Relaxed structures: amorphous Al65La21B14 oxynitride with 42% N

A learned potential made each cell by melting and quenching, and DFT then relaxed it at 0 K.

A cell of the glass, with its volume free (Al30B6La10N24O33), relaxed in r2SCAN+rVV10:
103
Lattice="10.9766 0 0 0 10.9766 0 0 0 10.9766" pbc="T T T"
N 6.244 1.866 0.021
O 2.55 8.471 0.231
Al 3.027 2.694 0.418
O 1.778 4.059 0.403
La 0.663 9.803 0.362
O 7.618 4.437 0.585
La 8.372 1.049 0.759
Al 7.785 8.685 0.833
Al 8.855 5.655 0.867
O 0.051 7.524 0.924
N 1.783 1.442 1.051
N 4.008 0.265 1.377
Al 0.682 2.863 1.428
La 2.28 6.493 1.521
O 7.974 7.067 1.53
B 2.601 0.416 1.642
Al 5.249 1.801 1.607
O 4.605 7.018 1.563
O 9.139 9.655 1.673
O 9.986 2.44 1.801
N 4.099 3.198 1.808
N 6.487 9.546 1.943
La 5.736 4.99 2.023
N 9.802 5.154 2.411
O 1.873 10.349 2.389
O 7.219 3.025 2.526
Al 8.897 3.609 2.711
Al 5.087 10.518 2.676
O 1.293 3.552 3
O 5.863 1.053 3.099
Al 7.965 10.012 3.067
La 9.931 7.598 3.195
O 8.426 0.675 3.388
Al 3.096 3.437 3.401
O 3.51 5.153 3.552
N 1.107 6.601 3.629
Al 0.273 4.935 3.655
Al 7.237 1.938 3.959
La 5.919 7.89 4.041
Al 2.386 9.984 4.043
N 4.22 9.75 4.082
O 8.807 2.998 4.38
N 5.757 5.395 4.449
N 7.989 8.799 4.385
La 10.562 1.29 4.613
B 4.336 5.698 4.558
O 1.911 0.578 4.742
N 3.467 2.52 4.919
Al 2.06 7.065 5.121
O 10.358 10.076 5.077
B 3.053 1.223 5.217
O 1.833 8.814 5.199
N 10.656 4.636 5.303
N 3.838 6.727 5.429
O 6.481 2.111 5.516
B 4.48 10.099 5.477
Al 8.961 9.201 5.868
Al 9.23 3.758 6.047
N 3.978 0.405 6.06
Al 4.859 2.234 6.149
Al 6.079 5.003 6.212
N 5.215 9.29 6.437
Al 10.614 6.014 6.48
N 9.663 7.601 6.547
O 7.556 4.181 6.634
N 9.011 1.913 6.734
O 1.33 6.653 6.811
Al 4.662 7.583 6.904
O 4.877 3.886 7.003
O 6.101 6.553 7.105
La 0.594 9.361 7.134
B 9.523 0.686 7.189
Al 7.316 2.417 7.269
O 10.965 0.742 7.358
N 8.968 10.306 7.42
Al 5.054 10.824 7.501
O 9.747 4.943 7.631
N 5.813 1.51 7.934
Al 2.338 6.36 8.248
La 8.111 6.87 8.289
O 3.625 7.502 8.329
O 2.721 4.65 8.576
Al 4.317 3.922 8.692
Al 0.218 1.257 9.074
O 8.041 3.151 9.08
Al 9.573 4.09 9.166
Al 9.032 9.796 9.2
N 4.248 10.675 9.208
B 2.903 10.846 9.236
N 1.6 10.968 9.275
O 10.457 8.576 9.375
N 0.074 3.031 9.502
Al 5.126 1.331 9.639
O 1.191 6.184 9.624
Al 1.317 4.332 9.676
O 5.54 4.575 9.729
O 3.738 2.523 9.76
O 9.879 0.27 9.995
N 7.636 8.92 10.012
N 9.459 5.737 10.124
Al 10.723 7.022 10.23
Al 6.825 3.541 10.289
La 4.71 8.766 10.921

A cell of the glass, with its volume free (Al30B7La9N24O33), relaxed in r2SCAN+rVV10:
103
Lattice="10.8989 0 0 0 10.8989 0 0 0 10.8989" pbc="T T T"
Al 9.189 1.598 0.111
O 2.554 9.745 0.111
O 10.036 0.114 0.205
Al 10.471 4.281 0.181
B 0.334 6.663 0.205
N 1.728 7.076 0.173
La 3.521 3.524 0.293
O 4.969 1.311 0.446
Al 4.406 10.528 0.588
N 1.216 3.831 0.754
N 8.291 8.928 0.787
N 4.209 5.543 1.243
B 7.124 9.392 1.195
Al 7.492 3.519 1.369
O 10.526 6.986 1.375
N 9.146 4.403 1.519
Al 2.73 6.519 1.647
O 8.451 1.943 1.746
N 5.915 9.7 1.705
B 1.301 2.941 1.813
La 8.174 6.639 1.892
Al 2.474 9.438 1.861
O 3.565 8.066 2.173
O 3.558 10.74 2.198
O 0.191 2.259 2.364
O 2.552 2.637 2.366
Al 9.587 3.075 2.723
O 0.966 9.104 2.654
N 6.533 3.988 2.81
Al 5.145 5.271 2.841
La 10.425 0.024 2.906
Al 0.325 7.477 2.921
Al 5.16 8.465 2.915
O 1.689 6.333 3.128
La 5.424 1.045 3.214
N 6.072 6.911 3.241
N 9.75 7.447 3.997
Al 2.862 2.97 4.062
N 3.918 4.572 4.184
Al 7.588 4.094 4.326
O 1.223 0.65 4.546
N 9.207 3.035 4.534
O 5.134 9.257 4.487
Al 2.27 5.438 4.561
O 1.421 3.815 4.726
N 3.574 1.459 4.758
B 9.536 6.249 4.801
O 9.71 10.346 4.899
B 2.534 0.469 4.98
N 6.836 0.693 5.013
N 8.2 5.733 5.048
Al 6.774 6.997 4.968
O 10.621 5.616 5.371
Al 9.402 8.693 5.357
Al 10.687 3.835 5.498
Al 6.439 9.929 5.522
Al 4.967 4.507 5.745
Al 7.873 1.983 5.766
N 6.648 3.504 5.829
N 7.6 8.491 5.836
O 2.709 10.36 5.948
O 2.399 6.434 5.98
N 5.749 6.121 6.229
La 3.973 8.113 6.497
La 0.314 0.051 6.706
Al 7.274 5.063 6.679
N 10.592 8.576 6.808
La 4.283 1.231 7.043
O 3.962 3.797 7.017
O 5.425 9.937 7.023
N 8.842 1.728 7.345
N 0.075 3.782 7.353
La 0.913 6.274 7.702
Al 7.66 8.311 7.682
O 1.988 1.478 7.825
Al 1.611 3.117 8.012
B 10.211 8.428 8.144
Al 9.402 3.25 8.242
N 8.077 4.68 8.342
O 9.066 7.383 8.27
B 4.096 4.005 8.441
Al 7.881 0.711 8.468
O 6.096 7.961 8.459
O 6.072 0.785 8.583
O 2.695 7.956 8.581
Al 6.029 9.821 8.742
N 8.017 9.82 8.754
O 2.647 4.229 8.907
O 4.959 5.099 8.995
O 4.623 2.765 9.065
Al 8.82 6.074 9.424
N 10.802 8.864 9.367
Al 6.62 4.769 9.557
Al 5.969 1.889 10.016
O 9.858 2.941 10.004
Al 1.673 8.607 9.953
O 7.734 1.375 10.121
N 10.501 5.856 10.099
La 4.579 7.253 10.144
O 4.929 9.652 10.053
Al 9.287 9.618 10.266
O 7.328 6.146 10.448
O 6.518 3.496 10.773

A cell of the glass, with its volume free (Al30B6La10N24O33), relaxed in r2SCAN+rVV10:
103
Lattice="11.065 0 0 0 11.065 0 0 0 11.065" pbc="T T T"
O 3.441 2.074 0.028
La 5.466 3.225 0.448
La 6.374 10.123 0.544
N 8.491 6.084 0.582
O 2.414 10.527 0.602
O 3.503 8.032 0.724
La 8.955 2.049 0.901
Al 6.569 6.49 0.864
O 9.193 8.867 1.015
La 0.221 10.156 1.04
N 10.131 3.95 1.233
Al 3.117 0.911 1.284
O 3.141 4.719 1.265
O 4.772 0.648 1.895
O 5.773 5.271 2.013
N 6.652 7.986 2.063
Al 9.393 5.354 2.206
O 1.721 1.438 2.264
O 1.129 8.348 2.349
Al 2.863 8.096 2.361
N 7.01 2.863 2.497
La 1.129 3.96 2.488
Al 8.304 8.748 2.564
Al 4.131 5.04 2.672
N 7.692 10.623 2.703
N 10.129 0.545 2.759
B 8.912 0.058 2.909
N 10.861 5.857 3.156
Al 6.801 4.505 3.306
O 3.297 6.522 3.268
O 3.984 3.427 3.432
Al 11.038 7.614 3.445
Al 0.627 1.052 3.605
O 8.334 5.226 3.608
O 3.641 9.045 3.624
La 5.942 1.296 3.723
N 9.341 8.286 4.044
La 5.729 7.971 4.169
O 0.206 2.594 4.35
O 5.83 5.555 4.464
N 1.415 10.864 4.647
Al 2.482 6.304 4.896
O 1.055 7.402 4.936
Al 3.028 10.056 4.94
Al 3.398 3.356 5.117
N 2.011 4.593 5.061
La 9.83 5.691 5.415
O 4.557 10.845 5.354
O 7.291 10.1 5.49
Al 8.888 9.249 5.608
Al 0.903 3.315 5.796
O 3.939 6.697 5.943
B 0.688 10.777 5.872
O 2.287 2.189 6.093
N 4.894 3.448 6.085
Al 5.16 5.245 6.053
N 10.585 9.972 6.155
Al 0.69 8.448 6.293
Al 5.897 10.538 6.489
N 2.495 8.986 6.618
N 8.235 4.462 6.892
N 1.421 0.147 7.162
B 2.358 1.289 7.177
N 10.907 3.762 7.161
B 7.244 5.203 7.29
N 8.427 8.315 7.254
Al 3.969 7.903 7.364
N 6.134 5.919 7.499
N 10.866 7.445 7.509
Al 4.895 2.511 7.629
N 5.347 9.16 7.617
B 2.211 10.032 7.577
N 5.842 0.879 7.751
Al 9.247 3.284 7.816
B 9.57 7.914 7.931
O 8.674 1.64 8.055
N 3.352 1.439 8.169
Al 7.012 8.792 8.476
La 10.03 10.847 8.522
Al 4.447 10.887 8.631
O 3.806 6.729 8.699
O 2.826 9.96 8.785
Al 7.237 1.002 8.897
Al 0.304 4.293 8.868
Al 5.146 5.482 8.993
N 4.726 3.675 9.106
O 7.686 10.367 9.131
Al 0.252 7.43 9.315
O 9.677 8.184 9.438
Al 3.16 2.718 9.505
O 9.645 3.748 9.51
O 1.812 3.761 9.479
N 0.185 5.79 9.991
O 7.053 8.07 10.144
O 1.419 8.393 10.17
O 4.64 10.209 10.258
O 10.267 0.476 10.611
O 6.995 1.571 10.557
O 5.6 5.741 10.649
La 2.599 6.022 10.601
Al 3.014 9.32 10.552
Al 9.801 4.976 10.808
Al 8.641 7.752 10.845

A cell of the glass, with its volume free (Al29B7La9N23O33), relaxed in r2SCAN+rVV10:
101
Lattice="10.8541 0 0 0 10.8541 0 0 0 10.8541" pbc="T T T"
Al 9.795 6.003 0.037
O 3.216 9.173 0.048
N 5.849 10.73 0.145
O 8.641 4.604 0.171
La 0.139 0.653 0.39
La 3.149 6.633 0.357
Al 7.652 10.307 0.397
Al 1.558 3.634 0.528
B 8.725 7.767 0.593
O 3.71 1.017 0.688
O 5.331 7.725 0.726
B 5.104 0.851 0.966
O 7.77 8.668 1.121
N 2.937 4.541 1.386
La 7.607 2.773 1.502
N 9.726 7.137 1.544
O 1.142 2.351 1.571
Al 0.511 8.103 1.593
O 8.37 0.344 1.717
Al 4.441 3.292 1.764
N 5.556 1.647 2.035
N 0.358 9.871 2.081
Al 6.301 7.947 2.245
O 5.746 4.362 2.292
N 1.914 7.169 2.528
O 7.314 6.528 2.812
O 9.413 2.863 2.919
Al 2.275 5.328 2.968
O 6.368 9.551 3.1
B 1.148 10.419 3.143
Al 1.68 2.551 3.223
Al 8.168 10.135 3.151
Al 9.001 6.955 3.303
O 3.477 2.733 3.374
Al 6.02 5.504 3.542
La 4.295 0.287 3.646
N 1.052 4.234 3.73
O 5.19 7.159 3.696
B 2.177 8.054 3.667
N 2.212 9.554 3.744
N 0.988 0.92 3.815
Al 10.088 1.555 4.02
Al 10.113 4.137 3.959
N 8.823 8.6 4.05
O 3.564 5.27 4.311
N 8.871 0.361 4.552
N 9.459 5.698 4.559
Al 4.074 3.596 4.932
N 2.352 7.539 5.049
O 5.879 4.501 5.08
Al 4.052 6.867 5.073
O 10.139 2.844 5.278
Al 9.653 9.656 5.259
O 4.583 1.897 5.451
La 6.694 8.618 5.495
Al 1.931 9.271 5.596
O 5.881 10.82 5.576
B 5.794 1.332 5.832
La 1.344 5.392 5.988
O 0.286 9.505 6.136
Al 8.183 0.74 6.231
O 2.862 3.56 6.231
N 6.905 2.044 6.281
Al 9.087 6.008 6.323
Al 6.817 3.84 6.478
N 4.9 7.406 6.606
O 3.159 10.1 6.569
O 8.482 9.862 6.734
Al 9.737 3.094 6.936
O 8.495 4.371 6.887
O 7.817 7.061 6.948
O 10.485 6.598 7.199
La 2.421 1.588 7.254
O 9.257 1.505 7.532
Al 4.047 8.809 7.498
O 0.37 3.653 7.574
O 6.026 4.291 8.026
La 9.947 8.661 8.336
N 2.538 8.113 8.374
B 2.396 6.79 8.455
N 4.375 1.497 8.606
La 6.389 6.698 8.572
N 2.339 5.515 8.714
N 5.351 9.264 8.767
Al 5.627 2.877 8.979
Al 1.158 4.163 9.017
Al 5.639 0.234 9.074
O 6.899 1.596 9.132
Al 8.634 1.337 9.189
O 0.789 10.277 9.31
N 1.938 2.702 9.779
Al 1.874 9.046 9.825
O 8.706 10.536 9.852
N 8.743 7.341 10.086
Al 3.551 2.071 10.15
N 9.437 2.397 10.376
N 0.107 4.59 10.534
O 4.917 3.248 10.604
B 9.689 3.753 10.587
Al 4.911 9.179 10.601
O 0.954 7.797 10.713

A cell of the glass, with its volume free (Al30B6La10N24O33), relaxed in r2SCAN+rVV10:
103
Lattice="10.9539 0 0 0 10.9539 0 0 0 10.9539" pbc="T T T"
Al 4.217 0.372 0.034
Al 2.322 8.595 0.009
Al 6.794 10.232 0.052
O 3.961 2.096 0.215
Al 4.926 3.565 0.263
La 10.319 6.227 0.386
B 9.017 0.947 0.469
N 2.744 10.287 0.623
N 9.287 4.127 0.682
O 1.337 3.366 1.019
N 8.293 10.761 1.032
N 10.359 1.283 1.051
O 1.319 7.524 1.115
O 5.463 10.452 1.212
Al 10.593 3.046 1.304
B 8.946 9.63 1.689
N 10.369 9.542 1.844
La 3.232 6.039 1.921
N 5.052 4.193 2.03
Al 8.401 4.114 2.32
N 7.763 5.779 2.334
O 8.057 8.752 2.273
Al 10.762 0.22 2.489
Al 0.441 8.213 2.505
La 3.607 10.06 2.844
Al 6.051 5.555 2.959
O 10.242 6.952 2.967
O 4.536 1.406 3.058
O 10.056 3.447 3.076
Al 8.444 7.234 3.112
La 6.821 0.327 3.185
O 7.415 2.836 3.202
La 2.285 2.726 3.26
N 4.866 6.981 3.28
O 1.278 0.318 3.496
Al 5.247 3.019 3.499
N 2.005 5.052 3.631
O 1.702 8.71 3.577
O 9.64 0.763 3.94
O 5.475 9.732 4.228
Al 5.809 8.045 4.434
Al 10.037 2.408 4.53
O 3.916 3.435 4.707
N 6.317 4.808 4.697
Al 1.078 9.913 4.708
La 0.189 5.484 4.835
N 7.705 7.545 4.792
Al 7.236 3.294 5.01
B 9.358 10.712 4.977
O 0.675 2.569 5.14
N 10.279 9.636 5.277
N 6.043 1.957 5.379
N 8.018 10.646 5.467
La 3.531 5.697 5.59
O 8.881 3.095 5.728
Al 6.881 6.138 5.805
O 1.579 6.991 5.766
Al 8.539 8.867 5.78
O 5.407 7.311 6.057
O 2.235 9.962 6.057
Al 4.523 2.698 6.19
Al 6.716 0.599 6.424
N 3.033 1.722 6.819
O 1.477 4.255 6.83
Al 3.482 10.884 6.842
Al 1.262 2.506 6.904
O 4.828 3.987 7.308
N 5.293 10.602 7.255
O 10.559 6.073 7.398
La 0.88 8.317 7.433
O 8.225 8.442 7.436
N 10.529 1.529 7.451
Al 9.014 2.593 7.504
N 7.33 5.689 7.502
O 7.505 1.635 7.743
B 10.185 0.322 7.957
Al 1.07 5.313 8.122
Al 8.997 5.796 8.167
La 5.978 8.067 8.22
B 2.884 1.573 8.33
O 2.446 6.432 8.268
Al 6.011 4.683 8.395
B 4.9 0.056 8.593
N 10.051 10.156 8.649
O 9.094 3.984 8.654
N 3.441 0.281 8.818
N 1.899 2.358 8.966
O 5.174 6.114 9.004
Al 8.876 8.794 9.03
Al 6.838 1.706 9.428
O 9.327 7.082 9.458
Al 3.561 6.152 9.592
O 1.333 8.909 9.578
N 5.734 0.269 9.75
O 0.855 4.917 9.826
N 6.41 3.531 9.887
O 7.408 8.965 9.968
La 1.005 0.268 10.208
Al 8.329 3.502 10.255
Al 2.015 3.591 10.332
N 8.396 1.673 10.375
O 3.503 4.62 10.531
O 3.625 7.479 10.709

A cell of the glass, with its volume free (Al30B6La10N24O33), relaxed in r2SCAN+rVV10:
103
Lattice="10.8108 0 0 0 10.8108 0 0 0 10.8108" pbc="T T T"
La 9.485 0.409 0.173
O 5.302 1.428 0.322
B 1.72 10.618 0.399
Al 6.485 4.824 0.503
Al 9.191 5.77 0.612
O 4.691 5.052 0.663
Al 3.571 8.449 0.708
N 9.61 3.907 0.803
N 3.129 10.326 0.753
O 10.678 6.793 0.872
N 5.47 8.421 0.919
Al 6.715 2.255 1.213
N 7.487 6.256 1.184
N 0.556 10.137 1.197
O 3.04 2.607 1.327
O 1.842 4.844 1.266
O 8.886 9.069 1.252
Al 3.945 1.054 1.444
Al 10.526 8.524 1.476
O 7.66 0.885 1.619
Al 3.494 4.304 1.647
N 0.016 2.072 1.976
N 2.86 7.365 2.03
B 9.906 3.26 2.093
O 6.524 3.774 2.108
Al 1.262 6.327 2.138
La 7.171 9.646 2.643
La 5.246 6.659 2.755
Al 0.311 0.448 2.949
O 0.497 7.941 2.967
N 4.505 1.158 3.235
O 3.724 4.701 3.35
Al 2.258 8.535 3.31
N 9.468 3.881 3.366
La 1.695 3.088 3.466
Al 7.605 4.038 3.516
O 1.807 10.286 3.548
O 9.566 10.786 3.742
O 0.993 5.375 3.804
O 4.084 9.152 4.003
O 7.348 2.407 4.145
Al 3.455 10.795 4.125
O 6.754 5.294 4.441
Al 5.825 1.517 4.49
O 0.768 1.462 4.591
Al 8.547 1.143 4.685
Al 10.249 4.917 4.692
N 6.948 0.071 4.901
N 7.689 8.473 4.85
O 9.508 6.429 5.005
O 2.117 7.889 5.038
La 10.441 8.724 5.043
O 4.689 6.961 5.202
La 2.773 5.517 5.481
B 7.247 9.618 5.532
Al 3.745 8.401 5.583
Al 5.942 5.923 5.838
N 3.132 0.305 5.94
Al 8.324 7.194 6.013
Al 1.328 0.721 6.054
N 5.505 1.969 6.263
O 2.676 3.189 6.326
N 10.608 4.204 6.442
N 8.794 1.496 6.514
O 0.152 10.335 6.533
O 4.86 4.931 6.779
Al 6.993 0.848 6.914
Al 3.797 1.894 7.005
O 6.987 6.665 7.019
O 7.232 9.793 6.985
Al 9.094 3.229 7.179
Al 5.851 3.515 7.161
B 3.361 10.431 7.223
Al 1.18 3.358 7.33
N 9.446 7.855 7.333
N 3.75 9.05 7.315
Al 10.088 0.701 7.648
N 7.511 4.043 7.574
O 2.67 6.878 7.608
N 1.025 1.55 7.751
Al 8.38 9.055 8.223
B 3.209 8.029 8.283
N 3.292 0.543 8.369
Al 7.517 5.668 8.438
La 0.073 6.439 8.402
O 4.696 3.066 8.553
O 6.511 0.897 8.659
O 1.661 4.396 8.714
B 1.896 0.877 8.801
O 9.331 10.428 8.799
O 9.657 2.609 8.9
La 3.876 5.45 9.162
N 9.031 5.521 9.52
O 7.283 8.576 9.507
Al 5.845 2.214 9.583
La 5.132 9.912 9.565
O 6.225 5.998 9.652
N 3.383 7.969 9.679
Al 8.732 3.695 9.934
N 1.323 0.682 10.094
N 7.04 3.245 10.463
La 0.97 3.073 10.648
Al 6.763 7.468 10.779
